Relaxed structures: I-42d CdGeAs2(101) on Fm-3m PbSe(100)

2 cells of CdGeAs2(101) on 4 of PbSe(100), with [010] along [001]; the film is strained by +3.1% and −3.6% in the plane and −0.1% along its normal. The learned potential PET-MAD placed the film on the substrate, for up to three pairs of terminations. DFT then relaxed up to 6 Å on each side of the interface, with the rest of the substrate held and the rest of the film rigid, and the same atoms of each slab alone.

The interface (40 As, 20 Cd, 20 Ge, 32 Pb and 32 Se atoms), relaxed in r2SCAN+rVV10:
144
Lattice="4.3452 4.3452 0 -8.6904 8.6904 0 0 0 64" pbc="T T F"
Pb 2.167 2.171 6.834
Se -0.003 4.338 6.813
Pb -2.178 6.516 6.834
Pb 2.167 6.516 6.834
Se -4.348 8.683 6.813
Se -0.003 8.683 6.813
Pb -2.178 10.861 6.834
Se -4.348 13.028 6.813
Se 2.168 2.169 9.718
Pb -0.004 4.345 9.711
Pb 4.342 4.345 9.711
Se -2.177 6.514 9.718
Se 2.168 6.514 9.718
Pb -4.349 8.69 9.711
Pb -0.003 8.69 9.711
Se -2.177 10.859 9.718
Se 0 0 12.92
Pb -2.173 2.173 12.92
Pb 2.173 2.173 12.92
Se -4.345 4.345 12.92
Se 0 4.345 12.92
Pb -6.518 6.518 12.92
Pb -2.173 6.518 12.92
Se -4.345 8.69 12.92
Pb 0 0 15.992
Se -2.173 2.173 15.992
Se 2.173 2.173 15.992
Pb -4.345 4.345 15.992
Pb 0 4.345 15.992
Se -6.518 6.518 15.992
Se -2.173 6.518 15.992
Pb -4.345 8.69 15.992
Se 0 0 19.065
Pb -2.173 2.173 19.065
Pb 2.173 2.173 19.065
Se -4.345 4.345 19.065
Se 0 4.345 19.065
Pb -6.518 6.518 19.065
Pb -2.173 6.518 19.065
Se -4.345 8.69 19.065
Pb 0 0 22.138
Se -2.173 2.173 22.138
Se 2.173 2.173 22.138
Pb -4.345 4.345 22.138
Pb 0 4.345 22.138
Se -6.518 6.518 22.138
Se -2.173 6.518 22.138
Pb -4.345 8.69 22.138
Se 4.335 4.351 25.104
Pb -6.525 10.82 25.186
Pb -2.165 2.188 25.289
Se 0.022 4.339 25.35
Se -4.354 4.364 25.342
Pb -2.156 6.511 25.344
Se -4.33 8.692 25.343
Pb -6.501 6.524 25.35
Pb -4.354 12.898 28.113
Se -2.208 2.211 28.168
Pb 0.067 4.39 28.245
Se -6.512 10.845 28.24
Pb -4.282 4.311 28.306
Se -2.148 6.506 28.313
Pb -4.213 8.663 28.261
Se -2.179 10.867 28.311
As -0.555 0.722 30.841
Cd -6.72 9.925 30.835
Cd -0.602 3.113 31.919
As -3.139 3.705 32.076
As -4.61 10.107 32.31
Ge 3.644 3.771 32.831
As -5.476 6.486 33.102
Ge -3.237 5.794 33.249
As 1.263 4.177 33.398
Ge 0.821 6.488 33.963
Ge -5.649 8.728 34.049
As -1.539 6.824 34.545
As -8.01 8.953 34.638
Cd -1.851 9.387 35.26
Cd 0.27 2.749 35.391
As -2.3 2.812 35.977
As -4.389 9.322 36.031
Cd -2.324 5.391 36.665
Cd -4.497 11.909 36.665
As 1.699 3.474 37.476
As -4.819 5.647 37.476
Ge 1.517 5.849 37.98
Ge -5.001 8.022 37.98
As -0.777 6.207 38.648
As -7.295 8.379 38.648
Ge 1.024 1.992 39.297
Ge -1.149 8.51 39.297
As -1.345 2.181 39.803
As -3.518 8.698 39.803
Cd -1.621 4.666 40.626
Cd -3.794 11.184 40.626
As 2.334 2.56 41.272
As -4.184 4.732 41.272
Cd 2.293 5.119 41.927
Cd -4.225 7.291 41.927
As -0.201 5.375 42.738
As -6.719 7.547 42.738
Ge -0.384 7.75 43.242
Ge -6.902 9.922 43.242
As -0.505 1.589 43.91
As -2.678 8.107 43.91
Ge -0.877 3.893 44.559
Ge -3.049 10.411 44.559
As -3.245 4.081 45.065
As -5.418 10.599 45.065
Cd 2.996 4.394 45.888
Cd -3.522 6.567 45.888
As 0.434 4.46 46.534
As -6.084 6.633 46.534
Cd 0.393 7.019 47.189
Cd -6.125 9.192 47.189
As 0.071 0.757 48
As -2.102 7.275 48
Ge -0.112 3.132 48.504
Ge -2.284 9.65 48.504
As -2.406 3.49 49.172
As -4.578 10.007 49.172
Ge -2.777 5.793 49.821
Ge -4.95 12.311 49.821
As 1.372 3.809 50.328
As -5.146 5.981 50.328
Cd 1.096 6.295 51.15
Cd -5.422 8.467 51.15
As -1.483 6.355 51.817
As -7.985 8.58 51.754
Cd -1.566 8.93 52.426
Cd 0.773 2.418 52.539
As -1.794 2.723 53.217
As -4.049 9.268 53.227
Ge -4.229 11.671 53.733
Ge -2.135 5.075 53.82
As -4.442 5.494 54.438
Ge 1.505 5.401 54.546
As 2.221 3.163 54.688
Ge -4.785 7.859 55.11
As -7.175 8.349 55.497
As -0.59 5.475 55.689
Cd -1.289 7.989 55.92
Cd -3.272 10.514 56.708
As -3.598 8.083 57.22

The strained slab of I-42d CdGeAs2(101) alone (40 As, 20 Cd and 20 Ge atoms), relaxed in r2SCAN+rVV10:
80
Lattice="4.3452 4.3452 0 -8.6904 8.6904 0 0 0 40.32" pbc="T T F"
As -0.509 0.646 6.813
Cd -6.773 9.68 7.337
Cd -0.604 2.953 8.12
As -3.119 3.665 8.386
As -4.597 10.133 8.557
Ge 3.601 3.834 8.943
As -5.434 6.488 9.381
Ge -3.207 5.754 9.549
As 1.239 4.162 9.589
Ge 0.831 6.455 10.242
Ge -5.636 8.736 10.312
As -1.522 6.824 10.818
As -8.034 8.916 10.823
Cd -1.853 9.388 11.513
Cd 0.321 2.712 11.614
As -2.261 2.785 12.231
As -4.382 9.318 12.292
Cd -2.315 5.376 12.91
Cd -4.488 11.894 12.91
As 1.708 3.46 13.721
As -4.81 5.632 13.721
Ge 1.526 5.834 14.225
Ge -4.992 8.007 14.225
As -0.769 6.192 14.893
As -7.286 8.364 14.893
Ge 1.033 1.978 15.542
Ge -1.14 8.495 15.542
As -1.336 2.166 16.049
As -3.509 8.684 16.049
Cd -1.612 4.652 16.871
Cd -3.785 11.169 16.871
As 2.343 2.545 17.517
As -4.175 4.718 17.517
Cd 2.302 5.104 18.173
Cd -4.216 7.276 18.173
As -0.192 5.36 18.983
As -6.71 7.532 18.983
Ge -0.375 7.735 19.488
Ge -6.893 9.907 19.488
As -0.496 1.574 20.156
As -2.669 8.092 20.156
Ge -0.868 3.878 20.804
Ge -3.04 10.396 20.804
As -3.237 4.066 21.311
As -5.409 10.584 21.311
Cd 3.005 4.379 22.133
Cd -3.513 6.552 22.133
As 0.443 4.445 22.779
As -6.075 6.618 22.779
Cd 0.402 7.004 23.435
Cd -6.116 9.177 23.435
As 0.08 0.743 24.246
As -2.093 7.26 24.246
Ge -0.103 3.117 24.75
Ge -2.275 9.635 24.75
As -2.397 3.475 25.418
As -4.569 9.993 25.418
Ge -2.768 5.778 26.067
Ge -4.941 12.296 26.067
As 1.381 3.794 26.573
As -5.137 5.967 26.573
Cd 1.105 6.28 27.396
Cd -5.413 8.452 27.396
As -7.976 8.566 28
As -1.474 6.34 28.063
Cd -1.557 8.915 28.672
Cd 0.782 2.403 28.784
As -1.785 2.708 29.463
As -4.04 9.253 29.472
Ge -4.22 11.656 29.979
Ge -2.126 5.06 30.066
As -4.433 5.479 30.683
Ge 1.514 5.387 30.792
As 2.23 3.148 30.933
Ge -4.776 7.844 31.355
As -7.166 8.334 31.742
As -0.581 5.46 31.935
Cd -1.28 7.974 32.166
Cd -3.263 10.499 32.953
As -3.589 8.068 33.466
